Relaxed surfaces of Zr6Al2Ru (P-62m)

Miller indices refer to the conventional cell with roughly a = 7.9 Å, c = 3.4 Å. A slab's termination, or an adsorbate's site, needn't be the most stable one. Unless it was free, the lattice is the bulk crystal's, which may come from another functional.

A (11-20) slab (6 Al, 3 Ru and 18 Zr atoms), relaxed in r2SCAN with the first 9 atoms held:
27
Lattice="3.3414 0 0 0 13.8811 0 0 0 26.1213" pbc="T T F"
Zr 0 6.941 11.507
Zr 1.671 4.16 11.973
Zr 1.671 9.721 11.973
Zr 1.671 0 12.781
Al 0 2.314 13.578
Ru 1.671 6.941 13.578
Al 0 11.568 13.578
Zr 0 5.147 14.614
Zr 0 8.734 14.614
Zr 0 0 7.597
Zr 1.671 2.806 8.153
Zr 1.671 11.076 8.153
Zr 1.671 6.941 8.91
Ru 1.671 0 9.533
Al 0 4.662 9.605
Al 0 9.219 9.605
Zr 0 1.817 10.597
Zr 0 12.064 10.597
Zr 0 0 15.545
Zr 1.671 2.764 15.995
Zr 1.671 11.118 15.995
Zr 1.671 6.941 16.756
Al 0 4.658 17.527
Al 0 9.223 17.527
Ru 1.671 0 17.698
Zr 0 1.797 18.484
Zr 0 12.084 18.484

A (10-10) slab (4 Al, 2 Ru and 12 Zr atoms), relaxed in r2SCAN with the first 8 atoms held:
18
Lattice="3.3414 0 0 0 8.0143 0 0 0 28.3614" pbc="T T F"
Ru 1.671 0 12.127
Zr 0 2.071 12.127
Zr 1.671 4.804 12.127
Zr 0 6.979 13.921
Al 0 4.007 14.441
Zr 1.671 1.605 14.907
Zr 1.671 5.612 16.288
Al 0 0 16.754
Al 0 7.928 7.602
Zr 1.671 5.608 8.096
Zr 1.671 1.642 9.297
Al 0 4.009 9.854
Zr 0 6.987 10.357
Zr 0 3.001 17.282
Zr 1.671 0.849 18.943
Ru 1.671 4.081 19.106
Zr 0 6.154 19.096
Zr 0 2.817 20.58

A (11-21) slab (10 Al, 5 Ru and 30 Zr atoms), relaxed in r2SCAN with the first 13 atoms held:
45
Lattice="8.6829 0 0 -2.4127 8.341 0 0 0 26.5482" pbc="T T F"
Ru 0.643 0.855 11.349
Zr 2.242 2.982 11.306
Al 6.27 4.491 12.633
Al 2.572 7.271 12.633
Zr 4.892 1.881 12.888
Zr 0.447 5.222 12.888
Zr 8.057 2.153 13.296
Zr -0.171 8.338 13.296
Zr 5.432 7.226 13.405
Ru 1.929 2.566 13.916
Zr 3.528 4.693 13.872
Al 6.27 0.641 15.199
Al -1.127 6.201 15.199
Al 3.866 1.16 7.651
Al 0.04 4.036 7.651
Zr 6.657 1.76 7.903
Zr -0.159 6.884 7.903
Zr 5.869 4.964 8.2
Zr 3.138 7.017 8.2
Zr 2.87 3.818 8.312
Ru 5.626 7.484 8.712
Zr 1.013 1.347 8.817
Al 4.955 2.735 10.019
Al 1.25 5.52 10.019
Zr 3.599 0.082 10.321
Zr -0.922 3.48 10.321
Zr 6.783 0.406 10.687
Zr -1.495 6.629 10.687
Zr 4.106 5.462 10.77
Zr 6.209 3.621 15.517
Zr 1.753 6.971 15.517
Zr 3.533 1.701 15.902
Zr 0.653 3.866 15.902
Zr 0.455 0.606 16.053
Ru 3.201 4.258 16.498
Zr 4.825 6.419 16.504
Al 7.536 2.329 17.786
Al 0.143 7.887 17.786
Zr 5.446 0.256 17.928
Zr -1.267 5.303 17.928
Zr 1.758 2.339 18.313
Zr 4.845 3.538 18.322
Zr 2.052 5.638 18.322
Ru 4.681 6.227 19.05
Zr 6.08 8.088 18.959

A (21-30) slab (8 Al, 4 Ru and 24 Zr atoms), relaxed in r2SCAN with the first 16 atoms held:
36
Lattice="3.3414 0 0 0 21.2038 0 0 0 24.6187" pbc="T T F"
Zr 1.671 17.572 10.645
Zr 1.671 0.607 10.652
Zr 0 14.754 10.713
Zr 0 9.53 10.801
Al 0 3.029 10.998
Zr 0 6.007 11.479
Zr 1.671 12.112 11.696
Al 0 19.689 11.872
Ru 1.671 15.146 12.747
Zr 0 1.123 13.336
Zr 1.671 3.941 13.268
Zr 1.671 8.179 13.276
Zr 0 17.103 13.425
Al 0 10.602 13.621
Zr 0 13.58 14.103
Zr 1.671 19.685 14.319
Ru 1.671 0.11 7.568
Zr 0 7.594 8.02
Zr 1.671 10.192 8.157
Zr 1.671 14.209 8.177
Zr 0 1.908 8.275
Al 0 16.63 8.408
Zr 0 19.802 8.847
Zr 1.671 4.621 9.224
Al 0 12.178 9.336
Ru 1.671 7.448 9.928
Al 0 6.061 14.402
Ru 1.671 1.575 15.406
Zr 0 8.67 15.902
Zr 1.671 11.48 15.855
Zr 1.671 15.704 15.902
Zr 0 3.587 16.029
Al 0 18.123 16.2
Zr 0 21.185 16.52
Zr 1.671 6.2 16.734
Al 0 13.569 17.028

A (0001) slab (8 Al, 4 Ru and 24 Zr atoms), relaxed in r2SCAN with the first 18 atoms held:
36
Lattice="8.0143 0 0 -4.0071 6.9406 0 0 0 26.6948" pbc="T T F"
Ru 0 0 10.841
Zr 3.21 0 10.841
Zr -1.605 2.78 10.841
Zr 2.402 4.16 10.841
Zr 5.943 0 12.512
Zr 1.036 1.794 12.512
Al 4.007 2.314 12.512
Al 0 4.627 12.512
Zr -2.971 5.147 12.512
Ru 0 0 14.183
Zr 3.21 0 14.183
Zr -1.605 2.78 14.183
Zr 2.402 4.16 14.183
Zr 5.943 0 15.853
Zr 1.036 1.794 15.853
Al 4.007 2.314 15.853
Al 0 4.627 15.853
Zr -2.971 5.147 15.853
Zr 3.001 0 7.67
Zr -1.501 2.599 7.67
Zr 2.506 4.341 7.67
Ru 0 0 7.754
Al 4.007 2.314 9.104
Al 0 4.627 9.104
Zr 5.899 0 9.224
Zr 1.058 1.832 9.224
Zr -2.949 5.108 9.224
Zr 3.187 0 17.489
Zr -1.593 2.76 17.489
Zr 2.414 4.181 17.489
Ru 0 0 17.708
Al 4.007 2.314 18.965
Al 0 4.627 18.965
Zr 5.879 0 19.124
Zr 1.068 1.849 19.124
Zr -2.939 5.091 19.124

A (20-21) slab (10 Al, 5 Ru and 30 Zr atoms), relaxed in r2SCAN with the first 16 atoms held:
45
Lattice="8.0143 0 0 4.0071 9.6349 0 0 0 26.3102" pbc="T T F"
Zr 5.943 0 11.589
Zr 10.416 6.473 12.314
Al 4.007 3.984 12.392
Zr 3.21 1.159 12.793
Ru 8.014 1.159 12.793
Zr 9.05 3.61 12.752
Zr 5.043 8.343 12.833
Al 8.014 7.968 13.194
Zr 6.409 5.479 13.271
Zr 5.943 2.318 13.996
Zr 10.416 8.791 14.721
Al 4.007 6.302 14.799
Zr 1.036 1.025 15.24
Zr 3.21 3.476 15.2
Ru 8.014 3.476 15.2
Zr 9.05 5.927 15.159
Zr 2.382 1.877 7.681
Al 8.065 9.169 7.709
Ru 4.241 5.951 7.975
Zr 5.053 3.666 8.056
Zr 7.102 6.231 8.08
Zr 5.145 8.603 8.099
Al 7.991 3.47 8.496
Zr 6.47 0.888 8.611
Zr 9.997 7.308 9.185
Zr 2.475 4.122 9.828
Al 4.017 1.643 9.993
Zr 1.043 1.307 10.325
Zr 5.038 6.017 10.379
Zr 7.242 8.42 10.39
Ru 3.975 8.466 10.389
Al 8.042 5.609 10.738
Zr 6.364 3.143 10.882
Al 4.027 0.634 15.582
Zr 6.409 7.849 15.707
Zr 5.954 4.624 16.43
Zr 6.458 1.407 16.968
Al 3.978 8.504 17.183
Zr 9.133 3.312 17.541
Zr 3.185 5.672 17.472
Ru 8.061 5.869 17.552
Zr 8.951 8.222 17.551
Zr 2.38 0.386 17.911
Al 4.051 2.755 17.887
Zr 6.1 6.982 18.615

A (21-31) slab (10 Al, 5 Ru and 30 Zr atoms), relaxed in r2SCAN with the first 17 atoms held:
45
Lattice="8.6829 0 0 -1.1269 10.3739 0 0 0 24.4961" pbc="T T F"
Zr 2.242 0.796 10.425
Ru 1.929 3.438 10.39
Al 7.556 7.278 10.734
Zr 1.733 8.049 10.8
Zr 6.717 10.119 10.806
Zr 6.178 4.812 11.627
Zr 4.813 7.78 11.885
Zr 0.66 5.177 11.955
Al 6.27 1.89 12.109
Zr 3.528 3.088 12.488
Ru 3.215 5.73 12.453
Al 0.159 9.57 12.797
Zr 0.447 2.037 12.869
Zr 3.019 10.342 12.864
Zr 7.463 7.104 13.69
Zr 6.099 10.073 13.948
Zr 1.946 7.469 14.018
Zr 3.558 0.194 7.729
Zr 6.878 0.523 7.932
Zr 2.45 3.121 7.931
Al 2.581 7.715 8.038
Ru 0.69 1.052 8.356
Zr -0.229 8.924 8.413
Al 6.352 5.086 8.712
Zr 5.438 7.883 8.789
Zr 0.497 5.779 8.904
Zr 4.925 2.434 9.562
Zr 3.56 5.475 9.789
Zr 8.053 2.855 9.853
Al 3.893 9.96 10.091
Al 7.563 4.176 14.146
Zr 4.816 5.353 14.541
Ru 4.443 8.025 14.549
Zr 1.685 4.385 14.805
Al 2.631 1.485 14.918
Zr 5.615 2.218 14.92
Zr -0.021 9.349 15.637
Zr -0.064 2.029 16.008
Zr 3.327 9.793 16.018
Al 0.063 6.353 16.189
Ru 7.105 0.156 16.444
Zr 6.093 7.641 16.465
Al 3.691 3.489 16.609
Zr 3.01 6.422 16.735
Zr 6.572 4.469 16.786
